Relaxed structures from a DFT study of O on Sb's site at the coherent twin boundary on (111) in GaSb (F-43m)

They can include metastable forms and reference structures, such as a clean host or a free molecule. Learned potentials proposed many of the starting structures, and made any amorphous part.

A guest at one site (Ga120OSb119, charge +1), relaxed in r2SCAN:
240
Lattice="13.009 -7.5107 0 0 15.0215 0 0 0 35.4334" pbc="T T T"
Sb 6.505 -3.755 2.637
Sb 10.841 -3.755 2.636
Sb 0.002 -0.001 2.636
Sb 4.34 0.001 2.636
Sb 8.675 -0.001 2.638
Sb 2.172 3.755 2.636
Sb 6.508 3.756 2.637
Sb 10.843 3.753 2.636
Sb 0.002 7.509 2.637
Sb 4.339 7.51 2.638
Sb 8.673 7.512 2.636
Sb 2.17 11.263 2.636
Ga 8.673 -5.006 3.519
Ga 2.173 -1.253 3.512
Ga 6.507 -1.251 3.519
Ga 10.843 -1.252 3.519
Ga 0.003 2.505 3.512
Ga 4.342 2.505 3.519
Ga 8.676 2.503 3.519
Ga 2.171 6.259 3.519
Ga 6.507 6.259 3.519
Ga 10.842 6.258 3.512
Ga 0.003 10.011 3.519
Ga 4.339 10.014 3.519
Sb 8.67 -5.005 6.175
Sb 2.174 -1.255 6.167
Sb 6.508 -1.251 6.176
Sb 10.841 -1.252 6.176
Sb 0.002 2.507 6.167
Sb 4.344 2.506 6.175
Sb 8.676 2.5 6.176
Sb 2.173 6.258 6.176
Sb 6.505 6.26 6.176
Sb 10.84 6.256 6.167
Sb 0.002 10.007 6.175
Sb 4.338 10.011 6.176
Ga 10.842 -6.259 7.041
Ga 2.173 1.252 7.041
Ga 0.003 12.515 7.041
Ga 4.342 -2.506 7.057
Ga 8.674 -2.502 7.067
Ga 10.843 1.249 7.067
Ga 6.509 1.251 7.067
Ga 0.003 5.01 7.056
Ga 4.34 5.008 7.067
Ga 8.673 5.005 7.056
Ga 2.172 8.76 7.067
Ga 6.505 8.762 7.067
Sb 10.831 -6.254 9.716
Sb 4.349 -2.512 9.735
Sb 8.668 -2.5 9.746
Sb 10.842 1.243 9.746
Sb 2.181 1.257 9.716
Sb 6.513 1.254 9.746
Sb 0.001 5.019 9.735
Sb 4.344 5.011 9.746
Sb 8.663 4.999 9.734
Sb 2.171 8.754 9.746
Sb 6.499 8.764 9.745
Sb 0.001 12.504 9.716
Ga 8.667 -5.005 10.623
Ga 2.168 -1.253 10.566
Ga 10.837 -1.261 10.643
Ga 6.502 -1.245 10.643
Ga 0.001 2.501 10.566
Ga 4.344 2.506 10.623
Ga 8.683 2.501 10.643
Ga 2.174 6.25 10.643
Ga 6.509 6.265 10.643
Ga 10.842 6.258 10.566
Ga 0.001 10.005 10.623
Ga 4.329 10.012 10.643
Sb 2.229 -1.287 13.241
Sb 0.002 2.57 13.242
Sb 10.785 6.225 13.241
Sb 8.67 -5.005 13.277
Sb 10.841 -1.26 13.301
Sb 6.502 -1.248 13.301
Sb 4.343 2.505 13.276
Sb 8.682 2.504 13.301
Sb 2.172 6.251 13.301
Sb 6.512 6.263 13.301
Sb 0.002 10.008 13.277
Sb 4.332 10.015 13.301
Ga 0.003 -0.001 13.649
Ga 6.504 -3.755 14.174
Ga 10.822 -3.764 14.194
Ga 4.342 0.02 14.194
Ga 8.674 -0.001 14.187
Ga 2.19 3.747 14.194
Ga 10.859 3.74 14.194
Ga 6.509 3.755 14.174
Ga 0.002 7.507 14.174
Ga 4.338 7.509 14.187
Ga 8.671 7.531 14.194
Ga 2.153 11.251 14.194
Sb 10.946 -3.913 16.841
Sb 6.529 -3.769 16.824
Sb 4.15 -0.013 16.841
Sb 8.674 -0.001 16.836
Sb 2.066 3.597 16.841
Sb 6.484 3.741 16.823
Sb 10.925 3.923 16.84
Sb 0.002 7.535 16.824
Sb 4.339 7.509 16.836
Sb 8.862 7.497 16.841
Sb 2.087 11.433 16.841
O 0.001 -0.001 17.452
Ga 11.279 -6.513 17.745
Ga 8.742 -2.572 17.705
Ga 4.349 -2.512 17.699
Ga 1.732 0.998 17.744
Ga 6.413 1.225 17.705
Ga 10.866 1.344 17.704
Ga 4.269 4.937 17.705
Ga 0.001 5.019 17.699
Ga 8.662 4.999 17.699
Ga 6.599 8.735 17.704
Ga 2.146 8.854 17.704
Ga 0.001 13.021 17.744
Sb 10.897 -6.292 20.38
Sb 4.332 -2.502 20.357
Sb 8.688 -2.508 20.354
Sb 2.116 1.219 20.379
Sb 6.497 1.241 20.354
Sb 10.839 1.263 20.353
Sb 0.002 4.999 20.357
Sb 4.325 5.003 20.354
Sb 8.68 5.009 20.357
Sb 2.174 8.774 20.354
Sb 6.516 8.752 20.353
Sb 0.002 12.58 20.38
Ga 8.691 -5.018 21.207
Ga 6.505 -1.264 21.24
Ga 10.852 -1.249 21.24
Ga 4.322 2.493 21.207
Ga 8.666 2.508 21.24
Ga 6.507 6.248 21.24
Ga 2.16 6.262 21.24
Ga 0.001 10.032 21.207
Ga 4.346 10.019 21.24
Ga 2.178 -1.258 21.304
Ga 0.002 2.511 21.304
Ga 10.834 6.253 21.304
Sb 8.692 -5.019 23.872
Sb 2.177 -1.257 23.938
Sb 6.511 -1.257 23.891
Sb 10.844 -1.247 23.891
Sb 0.002 2.51 23.938
Sb 4.321 2.492 23.872
Sb 8.668 2.5 23.891
Sb 2.169 6.264 23.891
Sb 6.501 6.254 23.891
Sb 10.836 6.254 23.938
Sb 0.002 10.033 23.872
Sb 4.344 10.011 23.891
Ga 6.518 -3.764 24.769
Ga 10.836 -3.749 24.793
Ga 0.001 -0.002 24.806
Ga 4.348 -0.001 24.793
Ga 8.674 -0.002 24.782
Ga 6.493 3.747 24.769
Ga 10.838 3.744 24.794
Ga 2.176 3.762 24.793
Ga 0.001 7.524 24.769
Ga 4.337 7.509 24.782
Ga 8.663 7.51 24.794
Ga 2.173 11.255 24.793
Sb 6.511 -3.759 27.445
Sb 6.502 3.752 27.444
Sb 0.002 7.515 27.445
Sb 10.839 -3.753 27.461
Sb 0.002 -0.001 27.472
Sb 4.343 0.002 27.461
Sb 8.675 -0.001 27.453
Sb 10.843 3.749 27.461
Sb 2.175 3.757 27.461
Sb 4.339 7.51 27.453
Sb 8.67 7.512 27.461
Sb 2.171 11.26 27.461
Ga 8.673 -5.006 28.35
Ga 2.175 -1.255 28.345
Ga 6.511 -1.256 28.341
Ga 10.845 -1.247 28.341
Ga 0.003 2.508 28.345
Ga 4.342 2.505 28.349
Ga 8.671 2.502 28.341
Ga 2.17 6.264 28.341
Ga 6.504 6.255 28.341
Ga 10.84 6.256 28.345
Ga 0.003 10.011 28.35
Ga 4.344 10.013 28.341
Sb 8.674 -5.008 30.999
Sb 2.172 -1.254 30.996
Sb 6.507 -1.255 30.993
Sb 10.844 -1.251 30.993
Sb 0.002 2.505 30.996
Sb 4.339 2.503 30.999
Sb 8.672 2.503 30.993
Sb 2.168 6.26 30.993
Sb 6.505 6.256 30.992
Sb 10.84 6.257 30.996
Sb 0.002 10.012 30.999
Sb 4.34 10.014 30.993
Ga 10.843 -6.26 31.876
Ga 4.34 -2.505 31.878
Ga 8.676 -2.503 31.877
Ga 6.507 1.249 31.877
Ga 2.17 1.251 31.876
Ga 10.841 1.252 31.877
Ga 0.002 5.008 31.878
Ga 4.337 5.008 31.877
Ga 8.673 5.006 31.878
Ga 2.172 8.762 31.877
Ga 6.506 8.76 31.877
Ga 0.002 12.518 31.876
Sb 10.842 -6.26 34.532
Sb 4.338 -2.504 34.533
Sb 8.674 -2.503 34.532
Sb 2.17 1.251 34.532
Sb 6.507 1.251 34.532
Sb 10.841 1.251 34.532
Sb 0.001 5.007 34.533
Sb 4.338 5.007 34.532
Sb 8.674 5.006 34.532
Sb 2.17 8.761 34.532
Sb 6.505 8.761 34.532
Sb 0.002 12.517 34.532
Ga 6.507 -3.756 35.414
Ga 10.842 -3.755 35.413
Ga 0.002 0 35.413
Ga 4.339 0 35.413
Ga 8.675 0 35.415
Ga 2.171 3.755 35.413
Ga 6.506 3.755 35.414
Ga 10.843 3.754 35.413
Ga 0.002 7.511 35.414
Ga 4.338 7.51 35.415
Ga 8.674 7.511 35.413
Ga 2.17 11.265 35.413
